Relaxed structures from a DFT study of W at the Σ19 (116)[1-10] symmetric tilt grain boundary in bcc Mo

They can include metastable forms and reference structures, such as a clean host or a free molecule. Learned potentials proposed many of the starting structures, and made any amorphous part.

A bicrystal and its third vector (Mo107W), relaxed in r2SCAN:
108
Lattice="4.4559 6.867 -0.0018 -4.4559 6.867 -0.0017 -0.0002 -0.0072 28.1978" pbc="T T T"
Mo 1.116 2.802 0.49
Mo -1.112 4.978 0.509
Mo 1.116 9.669 0.49
Mo -1.113 11.845 0.506
Mo -3.34 7.107 1.019
Mo 1.115 7.107 1.022
Mo -1.112 2.442 1.873
Mo -1.113 9.309 1.87
Mo 1.116 4.694 2.2
Mo 1.115 11.561 2.2
Mo -1.112 6.799 2.64
Mo 3.343 6.799 2.638
Mo 1.115 2.077 3.319
Mo 1.115 8.943 3.319
Mo -1.112 4.29 3.735
Mo -1.113 11.156 3.731
Mo -3.34 6.445 4.224
Mo 1.115 6.445 4.224
Mo -1.112 1.734 4.808
Mo -1.113 8.601 4.805
Mo 1.115 3.92 5.279
Mo 1.115 10.787 5.279
Mo -1.112 6.093 5.767
Mo 3.343 6.093 5.766
Mo -3.34 8.247 6.313
Mo 1.115 8.248 6.316
Mo -1.113 3.553 6.815
Mo -1.112 10.42 6.812
Mo -3.34 5.728 7.306
Mo 1.115 5.727 7.308
Mo -1.113 7.881 7.857
Mo 3.344 7.881 7.859
Mo 1.115 3.189 8.348
Mo 1.115 10.059 8.35
Mo -1.113 5.364 8.844
Mo 3.344 5.364 8.842
Mo -3.34 7.53 9.376
Mo 1.115 7.536 9.378
Mo -1.111 2.83 9.902
Mo -1.114 9.697 9.899
W 1.115 5.031 10.335
Mo 1.115 11.899 10.331
Mo -1.111 7.17 10.948
Mo 3.342 7.17 10.95
Mo 1.115 2.438 11.426
Mo 1.115 9.308 11.428
Mo -1.119 4.677 11.836
Mo -1.106 11.544 11.832
Mo -3.34 6.839 12.502
Mo 1.115 6.837 12.495
Mo -1.113 2.018 13.034
Mo -1.112 8.885 13.03
Mo 1.115 4.324 13.212
Mo 1.115 11.191 13.216
Mo 1.115 1.874 14.606
Mo -1.112 4.047 14.595
Mo 1.115 8.742 14.606
Mo -1.114 10.914 14.591
Mo -1.114 6.609 15.119
Mo 3.344 6.61 15.118
Mo 1.115 4.407 15.973
Mo 1.115 11.274 15.973
Mo -1.113 2.154 16.302
Mo -1.113 9.021 16.299
Mo -3.341 6.917 16.736
Mo 1.115 6.917 16.738
Mo -1.113 4.772 17.422
Mo -1.113 11.639 17.418
Mo 1.115 2.559 17.834
Mo 1.115 9.426 17.834
Mo -1.113 7.27 18.321
Mo 3.343 7.27 18.323
Mo 1.115 5.115 18.907
Mo 1.115 11.982 18.907
Mo -1.113 2.929 19.381
Mo -1.113 9.796 19.378
Mo -3.341 7.623 19.864
Mo 1.115 7.623 19.865
Mo -1.113 5.469 20.418
Mo 3.343 5.469 20.416
Mo 1.115 3.296 20.914
Mo 1.115 10.162 20.915
Mo -1.113 7.988 21.404
Mo 3.343 7.988 21.405
Mo -3.341 5.837 21.962
Mo 1.115 5.837 21.96
Mo -1.113 10.526 22.448
Mo -1.113 3.659 22.452
Mo -3.341 8.352 22.94
Mo 1.115 8.352 22.942
Mo -1.113 6.184 23.48
Mo 3.343 6.184 23.479
Mo 1.115 4.022 23.999
Mo 1.115 10.888 23.999
Mo -1.113 1.817 24.43
Mo -1.113 8.684 24.427
Mo -3.341 6.544 25.053
Mo 1.115 6.544 25.051
Mo -1.113 4.41 25.528
Mo -1.113 11.277 25.524
Mo 1.115 2.171 25.929
Mo 1.115 9.038 25.929
Mo -1.113 6.875 26.598
Mo 3.343 6.875 26.6
Mo 1.115 4.826 27.132
Mo 1.115 11.693 27.132
Mo -1.113 2.524 27.31
Mo -1.113 9.391 27.307

A bicrystal and its third vector (Mo53W), relaxed in r2SCAN:
54
Lattice="4.4559 0 -0.0002 0 6.867 -0.003 -0.001 -0.0122 28.2091" pbc="T T T"
Mo 1.115 2.802 0.489
Mo 3.343 4.982 0.507
Mo 1.115 0.237 1.032
Mo 3.343 2.439 1.867
Mo 1.115 4.692 2.201
Mo 3.343 6.797 2.641
Mo 1.115 2.073 3.321
Mo 3.342 4.287 3.735
Mo 1.114 6.443 4.228
Mo 3.342 1.731 4.806
Mo 1.114 3.915 5.279
Mo 3.342 6.089 5.766
Mo 1.114 1.375 6.315
Mo 3.342 3.55 6.815
Mo 1.114 5.726 7.311
Mo 3.342 1.012 7.861
Mo 1.114 3.186 8.351
Mo 3.342 5.361 8.843
Mo 1.114 0.661 9.378
Mo 3.342 2.826 9.903
W 1.114 5.024 10.338
Mo 3.342 0.295 10.953
Mo 1.114 2.433 11.428
Mo 3.342 4.672 11.842
Mo 1.114 6.826 12.5
Mo 3.342 2.009 13.038
Mo 1.114 4.309 13.22
Mo 1.114 1.869 14.61
Mo 3.342 4.043 14.602
Mo 3.342 6.609 15.132
Mo 1.114 4.406 15.978
Mo 3.342 2.152 16.309
Mo 1.114 0.049 16.746
Mo 3.342 4.772 17.43
Mo 1.114 2.558 17.843
Mo 3.342 0.403 18.334
Mo 1.114 5.115 18.914
Mo 3.342 2.931 19.387
Mo 1.114 0.758 19.873
Mo 3.342 5.47 20.424
Mo 1.114 3.296 20.923
Mo 3.342 1.121 21.416
Mo 1.114 5.838 21.97
Mo 3.342 3.661 22.459
Mo 1.114 1.488 22.95
Mo 3.341 6.189 23.486
Mo 1.113 4.026 24.008
Mo 3.341 1.821 24.436
Mo 1.113 6.549 25.062
Mo 3.341 4.416 25.533
Mo 1.113 2.173 25.938
Mo 3.341 0.016 26.611
Mo 1.113 4.829 27.146
Mo 3.341 2.537 27.316
